Relaxed surfaces of Fe5Te4 (P4mm)

Miller indices refer to the conventional cell with roughly a = 5.5 Å, c = 6.5 Å. A slab's termination, or an adsorbate's site, needn't be the most stable one. Unless it was free, the lattice is the bulk crystal's, which may come from another functional.

A (001) slab (20 Fe and 16 Te atoms), relaxed in RPBE with the first 18 atoms held:
36
Lattice="8.0728 0 0 0 8.0728 0 0 0 24.3918" pbc="T T F"
Te 2.018 2.018 5.825
Te 6.055 2.018 5.825
Te 2.018 6.055 5.825
Te 6.055 6.055 5.825
Fe 0 0 6.048
Fe 4.036 4.036 6.048
Fe 1.887 0 7.627
Fe 6.186 0 7.627
Fe 0 1.887 7.627
Fe 4.036 2.15 7.627
Fe 2.15 4.036 7.627
Fe 5.923 4.036 7.627
Fe 4.036 5.923 7.627
Fe 0 6.186 7.627
Te 4.036 0 9.19
Te 0 4.036 9.19
Te 0 0 9.561
Te 4.036 4.036 9.561
Te 2.018 2.018 12.331
Te 6.055 2.018 12.331
Te 2.018 6.055 12.331
Te 6.055 6.055 12.331
Fe 0 0 12.397
Fe 4.036 4.036 12.397
Fe 1.879 0 14.084
Fe 6.194 0 14.084
Fe 0 1.879 14.084
Fe 4.036 2.157 14.084
Fe 2.157 4.036 14.084
Fe 5.916 4.036 14.084
Fe 4.036 5.916 14.084
Fe 0 6.194 14.084
Te 4.036 0 15.668
Te 0 4.036 15.668
Te 0 0 15.997
Te 4.036 4.036 15.997

A (001) slab with H added as an adsorbate (20 Fe, 1 H and 16 Te atoms, net moment 0.5 μB), relaxed in RPBE with the first 18 atoms held:
37
Lattice="8.0728 0 0 0 8.0728 0 0 0 24.3918" pbc="T T F"
Te 0 0 5.894
Te 4.036 4.036 5.894
Te 4.036 0 6.224
Te 0 4.036 6.224
Fe 1.879 0 7.808
Fe 6.194 0 7.808
Fe 0 1.879 7.808
Fe 4.036 2.157 7.808
Fe 2.157 4.036 7.808
Fe 5.916 4.036 7.808
Fe 4.036 5.916 7.808
Fe 0 6.194 7.808
Fe 0 0 9.495
Fe 4.036 4.036 9.495
Te 2.018 2.018 9.561
Te 6.055 2.018 9.561
Te 2.018 6.055 9.561
Te 6.055 6.055 9.561
Te 4.04 4.04 12.305
Te 0.007 0.007 12.398
Te 4.036 0.001 12.662
Te 0.001 4.036 12.662
Fe 4.04 2.154 14.221
Fe 2.154 4.04 14.221
Fe 5.924 4.039 14.222
Fe 4.039 5.924 14.222
Fe 1.925 0.003 14.291
Fe 6.153 0.003 14.283
Fe 0.003 1.925 14.291
Fe 0.003 6.153 14.283
Fe 4.038 4.038 15.784
Fe 8.072 8.072 15.933
Te 2.033 2.033 16.031
Te 6.046 2.031 16.029
Te 2.031 6.046 16.029
Te 6.048 6.048 16.027
H 8.068 8.069 17.541

A (001) slab with H added as an adsorbate (20 Fe, 1 H and 16 Te atoms, net moment 1.1 μB), relaxed in RPBE with the first 18 atoms held:
37
Lattice="8.0728 0 0 0 8.0728 0 0 0 24.3918" pbc="T T F"
Te 2.018 2.018 5.825
Te 6.055 2.018 5.825
Te 2.018 6.055 5.825
Te 6.055 6.055 5.825
Fe 0 0 6.048
Fe 4.036 4.036 6.048
Fe 1.887 0 7.627
Fe 6.186 0 7.627
Fe 0 1.887 7.627
Fe 4.036 2.15 7.627
Fe 2.15 4.036 7.627
Fe 5.923 4.036 7.627
Fe 4.036 5.923 7.627
Fe 0 6.186 7.627
Te 4.036 0 9.19
Te 0 4.036 9.19
Te 0 0 9.561
Te 4.036 4.036 9.561
Te 2.009 2.009 12.306
Te 6.045 6.045 12.347
Te 5.963 1.975 12.371
Fe 4.024 4.024 12.433
Te 1.975 5.963 12.371
Fe 8.057 8.057 12.416
Fe 8.047 1.87 14.063
Fe 5.938 4.008 14.066
Fe 4.008 5.938 14.066
Fe 8.062 6.153 14.113
Fe 1.87 8.047 14.063
Fe 6.153 8.062 14.113
Fe 3.938 2.212 14.223
Fe 2.212 3.938 14.223
H 2.495 2.495 15.042
Te 8.044 4.005 15.693
Te 4.005 8.044 15.693
Te 4.185 4.185 16.044
Te 8.063 8.063 15.991

A (001) slab with CO added as an adsorbate (1 C, 20 Fe, 1 O and 16 Te atoms, net moment 0.2 μB), relaxed in RPBE with the first 18 atoms held:
38
Lattice="8.0728 0 0 0 8.0728 0 0 0 24.3918" pbc="T T F"
Te 0 0 5.894
Te 4.036 4.036 5.894
Te 4.036 0 6.224
Te 0 4.036 6.224
Fe 1.879 0 7.808
Fe 6.194 0 7.808
Fe 0 1.879 7.808
Fe 4.036 2.157 7.808
Fe 2.157 4.036 7.808
Fe 5.916 4.036 7.808
Fe 4.036 5.916 7.808
Fe 0 6.194 7.808
Fe 0 0 9.495
Fe 4.036 4.036 9.495
Te 2.018 2.018 9.561
Te 6.055 2.018 9.561
Te 2.018 6.055 9.561
Te 6.055 6.055 9.561
Te 8.067 0.006 12.309
Te 4.028 4.043 12.386
Te 4.029 0.007 12.707
Te 8.064 4.043 12.707
Fe 1.866 0.007 14.233
Fe 6.192 0.007 14.233
Fe 8.064 1.879 14.233
Fe 8.064 6.206 14.233
Fe 4.028 2.156 14.316
Fe 2.14 4.043 14.316
Fe 5.915 4.043 14.316
Fe 4.028 5.93 14.316
Fe 8.065 0.006 15.813
Te 1.991 2.006 16.05
Te 6.066 2.006 16.049
Te 1.991 6.08 16.05
Te 6.065 6.08 16.049
Fe 4.027 4.043 16.064
C 4.028 4.043 17.936
O 4.028 4.042 19.096

A (001) slab (20 Fe and 16 Te atoms), relaxed in RPBE with the first 18 atoms held:
36
Lattice="8.0728 0 0 0 8.0728 0 0 0 24.3918" pbc="T T F"
Te 0 0 5.894
Te 4.036 4.036 5.894
Te 4.036 0 6.224
Te 0 4.036 6.224
Fe 1.879 0 7.808
Fe 6.194 0 7.808
Fe 0 1.879 7.808
Fe 4.036 2.157 7.808
Fe 2.157 4.036 7.808
Fe 5.916 4.036 7.808
Fe 4.036 5.916 7.808
Fe 0 6.194 7.808
Fe 0 0 9.495
Fe 4.036 4.036 9.495
Te 2.018 2.018 9.561
Te 6.055 2.018 9.561
Te 2.018 6.055 9.561
Te 6.055 6.055 9.561
Te 8.071 0.002 12.354
Te 4.034 4.038 12.356
Te 4.034 0.002 12.684
Te 8.07 4.038 12.684
Fe 1.892 0.002 14.272
Fe 6.176 0.002 14.272
Fe 8.07 1.897 14.272
Fe 4.034 2.143 14.274
Fe 2.138 4.038 14.274
Fe 5.93 4.038 14.275
Fe 4.034 5.934 14.274
Fe 8.07 6.18 14.272
Fe 8.07 0.002 15.847
Fe 4.034 4.038 15.849
Te 2.015 2.02 16.075
Te 6.053 2.02 16.075
Te 2.015 6.057 16.075
Te 6.052 6.057 16.075
